Relaxed point defects in Sr5W3O14 (Cc)

Each is one defect in a periodic cell, named by the atoms that it adds and removes. Nearby atoms may have rearranged, and its site needn't be the most stable one. Unless it was free, the lattice is the bulk crystal's, which may come from another functional.

O in place of one W atom (O57Sr20W11, charge -6), loosely relaxed in r2SCAN:
88
Lattice="0 -10.7264 0 10.821 0 0.0109 -0.0101 0 10.8765" pbc="T T T"
Sr 3.019 -8.231 0.393
Sr 7.731 -8.212 0.479
Sr 8.348 -2.797 0.451
Sr 2.432 -2.736 0.531
Sr 0.051 -5.358 0.67
Sr 5.429 -0.057 0.721
O 5.389 -7.415 0.772
O 10.803 -2.148 1.234
O 1.571 -10.019 1.623
O 3.809 -4.557 1.603
O 7.044 -4.607 1.602
O 9.24 -9.977 1.678
O 1.847 -6.576 1.837
O 9.033 -6.571 1.802
O 3.659 -1.303 2.016
O 7.24 -1.31 2.003
O 3.988 -9.438 2.42
O 6.796 -9.454 2.486
O 1.367 -3.952 2.562
O 9.492 -3.974 2.556
Sr 10.803 -8.261 2.788
Sr 5.44 -2.968 2.814
W 2.791 -10.607 3.01
W 8.019 -10.618 3.041
W 8.03 -5.494 3.048
W 2.829 -5.455 3.052
W 10.8 -2.689 3.088
O 4.017 -6.673 3.545
O 6.829 -6.713 3.519
O 1.35 -1.373 3.526
O 9.47 -1.403 3.586
O 1.723 -9.418 4.143
O 9.095 -9.462 4.204
O 3.728 -4.106 4.172
O 7.202 -4.138 4.165
O 9.217 -6.073 4.403
O 1.667 -5.974 4.438
O 3.683 -0.481 4.576
O 7.104 -0.527 4.579
O 0.029 -3.213 4.902
Sr 5.436 -5.512 5.348
Sr 0.019 -10.703 5.401
Sr 2.564 -2.521 5.52
Sr 2.981 -7.906 5.565
Sr 7.826 -7.913 5.573
Sr 8.106 -2.526 5.694
O 5.421 -8.122 5.855
Sr 5.391 -10.518 6.144
Sr 10.809 -5.465 6.057
O 5.578 -3.27 6.697
O 0.127 -8.578 6.762
O 3.762 -5.963 7.092
O 7.12 -5.977 7.09
O 1.573 -0.837 7.091
O 9.278 -0.815 7.089
O 1.783 -4.129 7.22
O 9.087 -4.151 7.256
O 3.461 -9.516 7.44
O 7.374 -9.493 7.469
O 4.019 -1.4 7.853
O 6.754 -1.356 7.903
O 9.454 -6.752 8.018
O 1.303 -6.694 8.018
Sr 5.426 -7.659 8.231
Sr 0.036 -2.66 8.323
W 2.549 -5.401 8.431
W 5.224 -2.659 8.413
W 2.521 -10.712 8.528
W 10.632 -8.06 8.529
W 8.081 -5.192 8.514
W 8.086 -0.178 8.469
O 4.026 -3.953 8.899
O 9.475 -9.397 9.009
O 6.822 -3.927 8.968
O 1.329 -9.39 9.062
O 3.536 -6.455 9.631
O 7.315 -6.479 9.649
O 1.601 -1.324 9.615
O 9.18 -1.349 9.577
O 9.316 -4.576 9.822
O 1.599 -4.516 9.819
O 3.641 -10.495 9.954
O 7.28 -10.406 10.036
O 5.488 -2.212 10.221
O 0.081 -7.545 10.298
O 5.383 -8.491 10.613
Sr 5.39 -5.198 10.793
Sr 10.764 -10.706 10.867

O in place of one W atom (O57Sr20W11, charge +3, atomic moments summing to 2.5 μB), loosely relaxed in r2SCAN:
88
Lattice="0 -10.7264 0 10.821 0 0.0109 -0.0101 0 10.8765" pbc="T T T"
Sr 10.761 -10.645 0.068
Sr 2.741 -2.841 0.308
Sr 8.033 -2.843 0.263
Sr 2.901 -8.107 0.451
Sr 7.894 -8.109 0.535
Sr 5.424 -0.01 0.488
Sr 0.07 -5.379 0.632
O 0.139 -2.242 1.131
O 5.44 -7.556 1.242
O 7.202 -4.832 1.536
O 9.051 -10.062 1.577
O 1.645 -9.927 1.679
O 3.839 -4.589 1.673
O 7.089 -1.218 1.815
O 3.636 -1.12 1.771
O 9.198 -6.626 1.863
O 1.872 -6.537 1.863
O 9.513 -4.044 2.518
O 6.706 -9.373 2.596
O 4.035 -9.324 2.596
O 1.391 -3.977 2.56
W 10.661 -2.692 2.948
W 7.972 -10.681 2.979
W 8.105 -5.511 3.016
W 2.666 -5.235 3.015
W 2.627 -0.08 3.029
Sr 0.113 -7.969 3.092
W 5.253 -8.037 3.062
Sr 5.375 -2.523 3.15
O 1.348 -1.36 3.421
O 9.404 -1.416 3.356
O 6.835 -6.814 3.486
O 4.094 -6.69 3.5
O 9.022 -9.598 4.148
O 7.296 -4.197 4.094
O 3.641 -4.157 4.238
O 1.881 -9.575 4.277
O 9.267 -6.186 4.386
O 1.699 -6.131 4.406
O 3.815 -0.78 4.372
O 7.007 -0.786 4.404
O 0.068 -3.076 4.778
O 5.407 -8.477 4.919
Sr 10.776 -0.118 5.25
Sr 5.47 -5.352 5.389
Sr 7.99 -7.934 5.585
Sr 2.576 -2.564 5.651
Sr 2.747 -7.868 5.764
Sr 8.069 -2.615 5.756
Sr 0.015 -5.315 5.946
Sr 5.404 -0.003 6.06
O 0.197 -8.661 6.538
O 5.697 -3.241 6.641
O 9.114 -0.63 6.918
O 3.888 -6.133 7.086
O 7.128 -6.06 7.086
O 1.842 -4.231 7.26
O 9.092 -4.185 7.297
O 1.152 -1.115 7.293
O 7.178 -9.44 7.398
O 3.986 -1.515 7.689
O 1.419 -6.817 7.907
O 3.789 -9.45 7.966
O 9.541 -6.775 7.972
O 6.742 -1.323 7.963
W 10.715 -8.104 8.236
Sr 5.628 -7.641 8.309
W 5.176 -2.656 8.339
W 8.094 -0.152 8.347
W 2.674 -5.492 8.41
O 1.643 -0.444 8.355
W 8.048 -5.213 8.519
Sr 10.811 -3.087 8.66
O 9.588 -9.428 8.757
O 4.068 -4.037 8.854
O 6.827 -3.954 9.008
O 4.03 -9.524 9.244
O 1.621 -1.206 9.487
O 3.663 -6.547 9.639
O 9.005 -1.193 9.587
O 1.148 -8.761 9.657
O 7.307 -6.532 9.662
O 7.121 -9.904 9.783
O 1.671 -4.674 9.813
O 9.292 -4.648 9.846
O 5.366 -2.134 10.154
O 0.225 -7.779 10.329
Sr 5.408 -5.301 10.878

O in place of one W atom (O57Sr20W11, charge +1, atomic moments summing to 0.9 μB), loosely relaxed in r2SCAN:
88
Lattice="0 -10.7264 0 10.821 0 0.0109 -0.0101 0 10.8765" pbc="T T T"
Sr 2.774 -2.794 0.214
Sr 8.014 -2.809 0.218
Sr 2.94 -8.16 0.401
Sr 5.414 -0.007 0.353
Sr 7.955 -8.154 0.547
Sr 0.072 -5.345 0.623
O 5.466 -7.579 1.2
O 0.149 -2.22 1.188
O 7.229 -4.832 1.524
O 9.075 -10.134 1.595
O 1.605 -9.914 1.704
O 3.832 -4.547 1.663
O 1.904 -6.535 1.829
O 7.069 -1.221 1.808
O 3.612 -1.086 1.76
O 9.226 -6.627 1.874
O 9.513 -4.039 2.523
O 6.719 -9.369 2.588
O 4.014 -9.302 2.58
O 1.372 -4 2.599
W 7.964 -10.701 2.982
W 5.257 -8.043 3.032
W 8.116 -5.512 3.013
W 2.681 -5.237 3.007
W 10.651 -2.692 2.981
W 2.606 -0.073 3.036
Sr 0.184 -7.961 3.11
Sr 5.343 -2.476 3.134
O 4.152 -6.65 3.431
O 9.374 -1.445 3.418
O 6.86 -6.827 3.467
O 1.334 -1.35 3.46
O 9.011 -9.609 4.145
O 7.287 -4.211 4.097
O 3.643 -4.156 4.24
O 1.894 -9.566 4.297
O 1.754 -6.182 4.403
O 9.284 -6.167 4.387
O 3.816 -0.768 4.365
O 6.963 -0.789 4.399
O 0.073 -3.094 4.805
O 5.398 -8.467 4.885
Sr 10.748 -0.118 5.337
Sr 5.457 -5.396 5.396
Sr 8.001 -7.937 5.57
Sr 2.572 -2.535 5.682
Sr 8.045 -2.593 5.771
Sr 2.745 -7.954 5.917
Sr 0.049 -5.336 5.944
Sr 5.363 -10.688 6.121
O 0.207 -8.608 6.505
O 5.715 -3.302 6.659
O 9.071 -0.685 6.949
O 3.89 -6.139 7.117
O 7.104 -6.099 7.115
O 1.857 -4.245 7.236
O 1.162 -1.138 7.235
O 7.215 -9.472 7.27
O 9.072 -4.219 7.259
O 3.991 -1.557 7.661
O 3.792 -9.339 7.919
O 1.414 -6.81 7.935
O 9.527 -6.785 7.941
O 6.672 -1.3 8
W 10.718 -8.095 8.226
W 5.195 -2.664 8.331
Sr 5.706 -7.808 8.404
W 2.685 -5.473 8.427
O 1.628 -0.412 8.355
W 8.032 -0.09 8.38
W 8.056 -5.232 8.513
Sr 10.786 -2.974 8.58
O 9.609 -9.439 8.699
O 4.065 -4.033 8.863
O 6.828 -3.972 9.01
O 4.058 -9.49 9.302
O 1.609 -1.252 9.505
O 9.026 -1.229 9.542
O 1.049 -8.664 9.746
O 3.638 -6.506 9.682
O 7.363 -6.537 9.696
O 7.21 -9.916 9.842
O 1.65 -4.63 9.796
O 9.304 -4.617 9.818
O 5.356 -2.188 10.183
O 0.05 -7.702 10.332
Sr 10.754 -10.686 10.873
Sr 5.418 -5.304 10.878

O in place of one W atom (O57Sr20W11, charge -3, atomic moments summing to 0.9 μB), loosely relaxed in r2SCAN:
88
Lattice="0 -10.7264 0 10.821 0 0.0109 -0.0101 0 10.8765" pbc="T T T"
Sr 0.037 -0.027 0.022
Sr 2.521 -8.188 0.051
Sr 8.129 -8.283 0.342
Sr 8.166 -2.845 0.308
O 5.506 -7.871 0.469
Sr 2.513 -2.802 0.535
Sr 0.034 -5.358 0.62
Sr 5.46 -0.037 0.605
O 0.105 -2.137 1.268
O 1.824 -10.063 1.575
O 6.993 -4.663 1.602
O 3.827 -4.613 1.637
O 9.343 -10.025 1.681
O 4.921 -7.854 1.729
O 1.865 -6.565 1.786
O 9.031 -6.569 1.795
O 4.169 -8.954 1.928
O 7.269 -1.311 1.923
O 3.719 -1.174 1.993
O 6.87 -9.445 2.347
O 9.41 -3.999 2.467
O 1.33 -3.98 2.562
Sr 5.469 -2.938 2.851
W 8.052 -10.619 2.971
W 7.953 -5.554 3.028
W 10.668 -2.829 3.038
Sr 10.79 -7.88 3.127
W 2.787 -5.465 3.073
W 2.552 -0.127 3.104
O 6.768 -6.77 3.489
O 1.419 -1.413 3.644
O 9.526 -1.416 3.551
O 3.962 -6.661 3.652
O 1.737 -9.439 4.083
O 9.07 -9.47 4.183
O 7.215 -4.188 4.166
O 3.634 -4.098 4.182
O 1.524 -6.113 4.361
O 9.208 -6.123 4.359
O 7.12 -0.59 4.487
O 3.806 -0.344 4.452
O 0.05 -3.226 4.851
Sr 5.417 -5.524 5.365
Sr 10.769 0.001 5.425
Sr 2.953 -7.912 5.597
Sr 7.826 -7.906 5.552
Sr 2.72 -2.526 5.714
Sr 8.05 -2.538 5.729
O 5.432 -8.109 5.885
Sr 5.471 -10.508 6.087
Sr 10.793 -5.419 6.056
O 0.099 -8.574 6.712
O 5.54 -3.26 6.697
O 3.755 -5.951 7.074
O 7.108 -5.986 7.097
O 9.285 -0.855 7.123
O 1.56 -0.834 7.089
O 3.445 -9.579 7.287
O 7.453 -9.529 7.35
O 1.767 -4.138 7.269
O 9.062 -4.149 7.281
O 4.034 -1.401 7.883
O 6.768 -1.375 7.932
O 9.458 -6.751 8.009
O 1.339 -6.741 8.022
Sr 5.462 -7.8 8.229
W 2.572 -5.424 8.424
W 5.233 -2.678 8.436
Sr 0.026 -2.628 8.368
W 8.082 -0.162 8.449
W 2.568 -10.698 8.483
W 10.629 -8.071 8.474
W 8.065 -5.225 8.51
O 4.033 -3.966 8.924
O 1.317 -9.413 9.008
O 9.475 -9.386 9.018
O 6.8 -3.963 9.007
O 3.625 -6.523 9.591
O 7.29 -6.543 9.648
O 1.775 -1.306 9.634
O 9.125 -1.253 9.655
O 3.756 -10.171 9.818
O 9.295 -4.593 9.823
O 7.137 -10.166 9.889
O 1.656 -4.587 9.856
O 5.5 -2.212 10.246
O 0.077 -7.566 10.281
Sr 5.373 -5.294 10.8

O in place of one W atom (O57Sr20W11, charge -5, atomic moments summing to 0.8 μB), loosely relaxed in r2SCAN:
88
Lattice="0 -10.7264 0 10.821 0 0.0109 -0.0101 0 10.8765" pbc="T T T"
Sr 2.807 -8.251 0.31
Sr 7.919 -8.232 0.415
Sr 2.435 -2.76 0.549
Sr 8.337 -2.821 0.456
Sr 0.043 -5.338 0.688
Sr 5.432 -0.09 0.714
O 5.398 -7.411 0.919
O 10.812 -2.193 1.212
O 1.549 -10.019 1.614
O 3.806 -4.576 1.613
O 7.036 -4.616 1.601
O 9.264 -9.975 1.662
O 1.839 -6.579 1.829
O 9.044 -6.571 1.799
O 3.665 -1.297 1.995
O 7.234 -1.308 1.978
O 3.973 -9.413 2.347
O 6.826 -9.437 2.412
O 1.36 -3.955 2.589
O 9.484 -3.981 2.579
Sr 10.809 -8.214 2.84
Sr 5.436 -2.961 2.85
W 2.796 -10.59 2.98
W 8.024 -10.613 3.014
W 8.028 -5.498 3.049
W 2.833 -5.482 3.066
W 10.801 -2.692 3.085
O 4.025 -6.704 3.537
O 6.829 -6.72 3.507
O 1.349 -1.378 3.503
O 9.468 -1.387 3.552
O 1.738 -9.426 4.14
O 9.093 -9.467 4.186
O 7.202 -4.153 4.176
O 3.715 -4.13 4.186
O 9.219 -6.098 4.397
O 1.654 -6.015 4.437
O 3.69 -0.484 4.54
O 7.098 -0.527 4.544
O 0.022 -3.177 4.921
Sr 0.014 -10.719 5.381
Sr 5.436 -5.526 5.353
Sr 2.559 -2.52 5.521
Sr 2.943 -7.909 5.595
Sr 7.833 -7.923 5.557
Sr 8.139 -2.516 5.666
O 5.42 -8.113 5.859
Sr 5.391 -10.53 6.107
Sr 10.805 -5.448 6.052
O 5.563 -3.267 6.691
O 0.133 -8.6 6.78
O 3.771 -5.986 7.104
O 7.124 -6 7.093
O 1.582 -0.807 7.095
O 9.27 -0.789 7.097
O 1.79 -4.142 7.238
O 9.074 -4.152 7.272
O 3.479 -9.501 7.431
O 7.367 -9.487 7.451
O 4.024 -1.384 7.861
O 6.749 -1.353 7.905
O 9.45 -6.762 8.032
O 1.32 -6.713 8.027
Sr 5.431 -7.725 8.207
Sr 0.041 -2.658 8.345
W 2.563 -5.412 8.437
W 5.223 -2.655 8.402
W 2.541 -10.698 8.526
W 10.635 -8.064 8.534
W 8.068 -5.204 8.514
W 8.072 -0.168 8.464
O 4.022 -3.952 8.885
O 9.469 -9.391 9.04
O 6.818 -3.928 8.958
O 1.34 -9.39 9.084
O 1.67 -1.319 9.618
O 9.136 -1.336 9.59
O 3.582 -6.468 9.651
O 7.249 -6.483 9.663
O 9.297 -4.61 9.833
O 1.612 -4.544 9.831
O 3.694 -10.389 9.933
O 7.219 -10.329 10.004
O 5.484 -2.241 10.231
O 0.092 -7.549 10.314
O 5.385 -8.336 10.799
Sr 5.382 -5.111 10.77
Sr 10.774 -0.025 10.875

Sr in place of one W atom (O56Sr21W11, charge -4), loosely relaxed in r2SCAN:
88
Lattice="0 -10.7264 0 10.821 0 0.0109 -0.0101 0 10.8765" pbc="T T T"
Sr 10.806 -0.048 0.014
Sr 2.703 -8.251 0.21
Sr 8.055 -8.223 0.241
O 5.455 -7.93 0.151
Sr 8.077 -2.918 0.378
Sr 2.667 -2.94 0.476
Sr 5.417 -10.641 0.615
Sr 0.034 -5.364 0.664
O 0.067 -2.244 1.141
O 7.04 -5.036 1.532
O 1.543 -10.055 1.646
O 3.837 -5.037 1.585
O 9.25 -10.022 1.654
O 9.09 -6.659 1.846
O 1.791 -6.674 1.869
O 3.653 -1.259 1.865
O 7.212 -1.236 1.878
O 3.946 -9.402 2.359
O 6.841 -9.377 2.441
Sr 5.362 -7.511 2.423
O 1.384 -4.017 2.503
O 9.466 -3.984 2.463
W 2.765 -10.638 2.958
W 8.047 -10.607 2.977
W 10.798 -2.647 3.005
Sr 0.011 -7.944 3.136
W 2.691 -5.428 3.093
W 8.136 -5.437 3.056
Sr 5.425 -2.375 3.275
O 1.373 -1.403 3.481
O 9.484 -1.396 3.469
O 6.953 -6.623 3.801
O 3.851 -6.621 3.875
O 7.272 -4.029 4.03
O 3.607 -4.034 4.067
O 1.856 -9.533 4.227
O 9.008 -9.529 4.238
O 9.362 -6.107 4.346
O 1.457 -6.094 4.378
O 3.835 -0.701 4.404
O 7.034 -0.701 4.427
O 0.015 -3.234 4.781
Sr 5.426 -5.42 5.405
Sr 0.008 -0.029 5.391
Sr 2.548 -2.522 5.607
Sr 7.915 -7.812 5.733
Sr 8.137 -2.559 5.746
Sr 2.869 -7.821 5.776
Sr 5.414 -10.481 5.993
O 5.421 -8.069 5.952
Sr 10.79 -5.354 6.076
O 0.111 -8.66 6.718
O 5.53 -3.236 6.679
O 7.298 -5.686 6.882
O 3.682 -5.727 7.007
O 9.317 -0.837 7.136
O 1.502 -0.867 7.154
O 3.422 -9.654 7.252
O 7.425 -9.583 7.303
O 1.67 -4.051 7.28
O 9.202 -4.022 7.357
O 9.47 -6.75 7.9
O 1.32 -6.715 7.863
O 3.997 -1.424 7.863
O 6.77 -1.398 7.871
W 2.516 -5.389 8.386
W 5.2 -2.669 8.425
W 8.068 -0.202 8.423
W 2.522 -10.713 8.493
W 10.625 -8.057 8.453
W 8.094 -5.163 8.459
Sr 5.412 -8.333 8.58
Sr 0.054 -2.702 8.575
O 1.318 -9.411 9.039
O 9.45 -9.352 9.028
O 6.784 -3.972 9
O 4.007 -3.948 9.003
O 7.341 -6.597 9.403
O 3.463 -6.569 9.494
O 1.843 -1.295 9.713
O 9.034 -1.28 9.684
O 3.797 -10.15 9.76
O 7.089 -10.154 9.824
O 1.573 -4.551 9.821
O 9.274 -4.594 9.852
O 0.127 -7.491 10.191
O 5.531 -2.112 10.172
Sr 5.387 -5.473 10.609

Sr in place of one W atom (O56Sr21W11, charge -3, atomic moments summing to 0.8 μB), loosely relaxed in r2SCAN:
88
Lattice="0 -10.7264 0 10.821 0 0.0109 -0.0101 0 10.8765" pbc="T T T"
O 5.45 -7.944 0.139
Sr 2.678 -8.248 0.22
Sr 8.08 -8.208 0.248
Sr 8.077 -2.913 0.38
Sr 2.651 -2.926 0.505
Sr 5.423 -10.631 0.622
Sr 0.035 -5.371 0.681
O 0.068 -2.288 1.117
O 1.584 -10.126 1.598
O 9.239 -10.056 1.628
O 3.856 -5.126 1.621
O 7.016 -5.077 1.578
O 1.789 -6.701 1.904
O 9.085 -6.664 1.872
O 3.689 -1.257 1.865
O 7.203 -1.227 1.874
O 3.952 -9.377 2.38
O 6.846 -9.34 2.445
Sr 5.364 -7.437 2.406
O 1.405 -4.049 2.52
O 9.466 -4.004 2.478
W 2.784 -10.631 2.942
W 8.033 -10.591 2.96
W 10.792 -2.652 2.997
W 2.696 -5.454 3.118
W 8.132 -5.453 3.088
Sr 0.007 -7.908 3.16
Sr 5.43 -2.378 3.257
O 1.366 -1.417 3.446
O 9.481 -1.409 3.457
O 6.955 -6.643 3.872
O 3.863 -6.644 3.961
O 7.283 -4.031 4.044
O 3.616 -4.042 4.063
O 1.843 -9.531 4.19
O 9.022 -9.528 4.216
O 1.449 -6.112 4.403
O 9.371 -6.116 4.374
O 3.816 -0.718 4.404
O 7.028 -0.693 4.418
O 0.019 -3.231 4.779
Sr 5.427 -5.329 5.407
Sr 0.022 -0.021 5.357
Sr 2.499 -2.529 5.558
Sr 8.194 -2.524 5.707
O 5.428 -8.123 5.792
Sr 2.723 -7.829 5.806
Sr 8.047 -7.833 5.755
Sr 5.388 -10.688 6.052
Sr 10.788 -5.328 6.089
O 0.095 -8.61 6.67
O 5.534 -3.181 6.66
O 7.259 -5.757 6.914
O 3.714 -5.795 7.026
O 1.545 -0.812 7.112
O 9.273 -0.717 7.089
O 3.504 -9.603 7.268
O 7.268 -9.545 7.299
O 1.702 -4.058 7.282
O 9.172 -4.016 7.347
O 1.324 -6.71 7.873
O 9.478 -6.728 7.904
O 4.008 -1.405 7.879
O 6.772 -1.387 7.877
W 10.631 -8.044 8.441
W 2.541 -5.393 8.392
W 5.208 -2.662 8.431
W 8.046 -0.159 8.411
W 2.544 -10.698 8.478
W 8.085 -5.166 8.458
Sr 0.06 -2.765 8.624
Sr 5.399 -8.32 8.666
O 1.318 -9.4 8.998
O 9.438 -9.339 8.974
O 4.016 -3.952 8.979
O 6.783 -3.963 8.994
O 7.346 -6.577 9.438
O 3.471 -6.567 9.517
O 9.005 -1.273 9.64
O 1.857 -1.282 9.684
O 3.795 -10.125 9.767
O 7.09 -10.112 9.826
O 1.589 -4.561 9.83
O 9.277 -4.593 9.85
O 0.105 -7.502 10.187
O 5.526 -2.117 10.177
Sr 5.391 -5.458 10.611
Sr 10.787 -0.058 10.861

W in place of one O atom (O55Sr20W13, charge +6), loosely relaxed in r2SCAN:
88
Lattice="0 -10.7264 0 10.821 0 0.0109 -0.0101 0 10.8765" pbc="T T T"
Sr 0.009 -10.694 0.072
Sr 5.517 -5.406 0.072
Sr 8.302 -2.775 0.413
Sr 5.313 -10.701 0.491
Sr 7.977 -8.254 0.479
Sr 2.61 -2.764 0.594
Sr 10.73 -5.325 0.715
Sr 2.864 -8.056 0.821
O 5.47 -7.719 1.11
O 10.795 -2.259 1.175
O 1.971 -10.238 1.341
O 3.623 -4.857 1.414
O 9.263 -9.925 1.741
O 7.007 -4.459 1.707
O 7.233 -1.065 1.721
O 8.868 -6.474 1.765
O 3.832 -1.253 2.028
O 1.549 -6.57 2.104
O 6.782 -9.326 2.617
O 1.347 -3.948 2.557
O 4.04 -9.341 2.702
O 9.417 -3.973 2.65
W 8.044 -10.668 3.017
W 5.343 -8.031 2.993
Sr 10.495 -8.046 2.969
W 8.011 -5.378 3.04
W 2.647 -5.245 2.969
Sr 5.641 -2.673 2.998
W 10.699 -2.666 3.014
W 2.658 -0.102 2.986
O 4.054 -6.725 3.272
O 6.723 -6.718 3.416
O 1.377 -1.434 3.37
O 9.459 -1.348 3.457
O 1.492 -9.532 3.838
O 3.793 -4.065 3.953
O 8.948 -9.575 4.308
O 9.204 -6.166 4.309
O 7.143 -4.278 4.325
O 7 -0.841 4.322
O 1.954 -5.826 4.604
O 3.55 -0.501 4.581
O 0.041 -3.088 4.849
O 5.425 -8.409 4.864
Sr 2.821 -8.044 5.091
Sr 10.814 -0.05 5.334
Sr 7.829 -7.829 5.513
Sr 5.236 -5.37 5.485
Sr 2.589 -2.624 5.469
Sr 8.299 -2.573 5.534
Sr -0.004 -5.41 5.885
Sr 5.414 -10.698 5.95
O 5.008 -3.156 6.747
O 0.964 -7.967 7.036
O 3.202 -9.389 7.067
O 9.246 -0.88 7.063
O 1.531 -0.816 7.114
O 7.335 -9.607 7.162
O 3.284 -6.592 7.229
O 6.984 -6.097 7.176
O 9.013 -4.197 7.187
O 1.784 -4.24 7.303
O 9.604 -6.656 7.916
O 6.781 -1.443 7.962
O 4.128 -1.151 8.013
W 2.694 -8.058 8.375
W 8.145 -5.273 8.448
Sr 10.646 -2.667 8.402
W 2.638 -0.219 8.402
W 8.153 -0.093 8.365
Sr 5.983 -8.094 8.524
W 5.494 -2.698 8.455
W 10.684 -7.959 8.61
W 2.632 -5.182 8.572
O 9.594 -9.405 8.655
O 4.173 -4.291 8.903
O 6.799 -3.938 8.961
O 1.391 -9.339 9.115
O 3.74 -9.439 9.437
O 3.488 -6.842 9.615
O 9.058 -1.151 9.632
O 7.107 -9.99 9.731
O 7.452 -6.525 9.692
O 9.281 -4.505 9.737
O 1.906 -1.219 9.691
O 1.604 -4.684 9.933
O 5.028 -2.242 10.165
O 10.705 -7.555 10.37

W in place of one O atom (O55Sr20W13, charge +8), loosely relaxed in r2SCAN:
88
Lattice="0 -10.7264 0 10.821 0 0.0109 -0.0101 0 10.8765" pbc="T T T"
Sr 5.53 -5.463 0.074
Sr 10.785 -0.093 0.179
Sr 8.316 -2.853 0.439
Sr 5.305 -10.688 0.54
Sr 7.908 -8.305 0.484
Sr 2.658 -2.789 0.547
Sr 10.784 -5.272 0.794
Sr 2.885 -7.92 0.933
O 5.456 -7.785 1.078
O 0.018 -2.392 1.109
O 3.539 -4.984 1.346
O 1.705 -9.951 1.544
O 9.176 -9.992 1.691
O 8.907 -6.511 1.71
O 7.022 -4.523 1.685
O 7.185 -1.143 1.663
O 3.674 -1.158 1.979
O 1.5 -6.555 2.288
O 6.676 -9.459 2.552
O 9.471 -4.001 2.626
O 1.412 -3.922 2.644
O 3.967 -9.263 2.754
Sr 10.547 -8.222 2.879
Sr 5.684 -2.71 2.93
W 2.679 -10.658 3.008
W 5.472 -7.966 2.989
W 8.168 -5.34 2.985
W 2.695 -5.236 3.01
W 10.794 -2.595 3.01
W 7.981 -0.014 2.972
O 4.154 -6.69 3.25
O 6.848 -6.815 3.321
O 1.315 -1.352 3.346
O 9.427 -1.404 3.365
O 3.878 -4.011 3.858
O 1.461 -9.539 4.093
O 8.868 -9.646 4.25
O 9.28 -6.214 4.262
O 7.167 -4.388 4.297
O 6.998 -0.975 4.284
O 3.529 -0.462 4.589
O 2.197 -5.789 4.741
O 5.503 -8.464 4.824
O 0.01 -3.1 4.828
Sr 2.996 -8.072 5.022
Sr 10.712 -0.146 5.315
Sr 2.603 -2.618 5.353
Sr 7.894 -7.812 5.473
Sr 5.207 -5.334 5.498
Sr 8.318 -2.668 5.514
Sr 0.065 -5.394 5.798
Sr 5.494 -0.023 5.886
O 4.872 -3.134 6.795
O 1.616 -0.861 6.991
O 7.468 -9.638 7.14
O 6.969 -6.106 7.129
O 9.256 -0.95 7.13
O 3.513 -9.297 7.168
O 9.077 -4.315 7.172
O 1.894 -4.198 7.226
O 3.641 -6.72 7.265
O 9.491 -6.877 7.809
O 6.74 -1.492 7.905
O 1.277 -6.782 8.108
O 4.139 -1.066 8.093
O 1.166 -9.171 8.217
W 2.808 -8.007 8.341
W 2.609 -0.21 8.304
Sr 6.064 -8.101 8.368
W 8.11 -5.306 8.421
Sr 10.6 -2.737 8.446
W 8.093 -0.18 8.393
W 5.468 -2.72 8.464
W 2.566 -5.123 8.573
W 10.523 -7.983 8.79
O 9.479 -9.422 8.93
O 4.094 -4.285 8.947
O 6.756 -3.986 8.903
O 3.293 -9.364 9.601
O 7.468 -6.603 9.64
O 1.839 -1.082 9.646
O 6.972 -10.058 9.672
O 3.312 -6.789 9.685
O 9.257 -4.595 9.724
O 9.007 -1.199 9.669
O 1.5 -4.504 9.837
O 5.009 -2.272 10.172
O 10.711 -7.588 10.486

W in place of one O atom (O55Sr20W13, charge +7, atomic moments summing to 0.9 μB), loosely relaxed in r2SCAN:
88
Lattice="0 -10.7264 0 10.821 0 0.0109 -0.0101 0 10.8765" pbc="T T T"
Sr 5.506 -5.452 0.045
Sr 10.781 -0.083 0.164
Sr 8.293 -2.864 0.419
Sr 5.3 -10.69 0.535
Sr 7.916 -8.295 0.47
Sr 2.668 -2.799 0.495
Sr 10.791 -5.271 0.773
Sr 2.879 -7.935 0.887
O 5.458 -7.773 1.08
O 0.013 -2.381 1.114
O 3.569 -4.956 1.371
O 1.668 -9.94 1.571
O 9.175 -9.993 1.692
O 8.917 -6.513 1.718
O 7.014 -4.541 1.68
O 7.19 -1.157 1.673
O 3.644 -1.159 1.962
O 1.513 -6.549 2.243
O 6.676 -9.462 2.529
O 9.462 -3.993 2.614
O 1.409 -3.92 2.629
O 3.964 -9.265 2.728
Sr 10.569 -8.223 2.87
Sr 5.663 -2.724 2.926
W 2.677 -10.647 3.007
W 5.467 -7.96 2.986
W 8.172 -5.337 2.983
W 2.684 -5.238 3.008
W 10.793 -2.588 3.015
W 7.975 -0.01 2.972
O 6.853 -6.822 3.326
O 4.155 -6.691 3.27
O 9.428 -1.401 3.385
O 1.311 -1.348 3.371
O 3.857 -4.018 3.888
O 1.477 -9.529 4.116
O 8.869 -9.641 4.248
O 9.279 -6.204 4.271
O 7.162 -4.385 4.291
O 6.99 -0.967 4.286
O 3.545 -0.46 4.576
O 2.158 -5.827 4.712
O 5.517 -8.503 4.804
O 0.006 -3.127 4.82
Sr 3.027 -8.086 5.083
Sr 10.718 -0.127 5.335
Sr 2.609 -2.602 5.376
Sr 7.889 -7.815 5.477
Sr 5.195 -5.32 5.525
Sr 8.309 -2.667 5.523
Sr 0.067 -5.413 5.834
Sr 5.487 -0.045 5.918
O 4.946 -3.096 6.753
O 1.638 -0.846 6.983
O 7.462 -9.629 7.149
O 6.969 -6.114 7.119
O 9.259 -0.941 7.131
O 3.576 -9.332 7.208
O 9.074 -4.313 7.176
O 1.925 -4.222 7.19
O 3.647 -6.67 7.266
O 9.459 -6.894 7.835
O 6.747 -1.469 7.927
O 1.128 -9.181 8.137
O 1.227 -6.77 8.08
O 4.124 -1.121 8.139
W 2.755 -8.005 8.349
W 2.624 -0.181 8.311
Sr 6.008 -8.098 8.362
W 8.101 -5.315 8.421
Sr 10.624 -2.742 8.442
W 8.097 -0.167 8.402
W 2.61 -5.166 8.537
W 5.461 -2.712 8.471
W 10.54 -7.982 8.799
O 4.085 -4.204 8.92
O 6.767 -3.985 8.887
O 9.485 -9.426 8.955
O 3.258 -9.393 9.639
O 7.42 -6.59 9.644
O 1.82 -1.06 9.645
O 6.973 -10.046 9.682
O 3.357 -6.756 9.688
O 9.259 -4.614 9.724
O 9.008 -1.209 9.667
O 1.53 -4.557 9.815
O 5.094 -2.276 10.217
O 10.709 -7.598 10.51
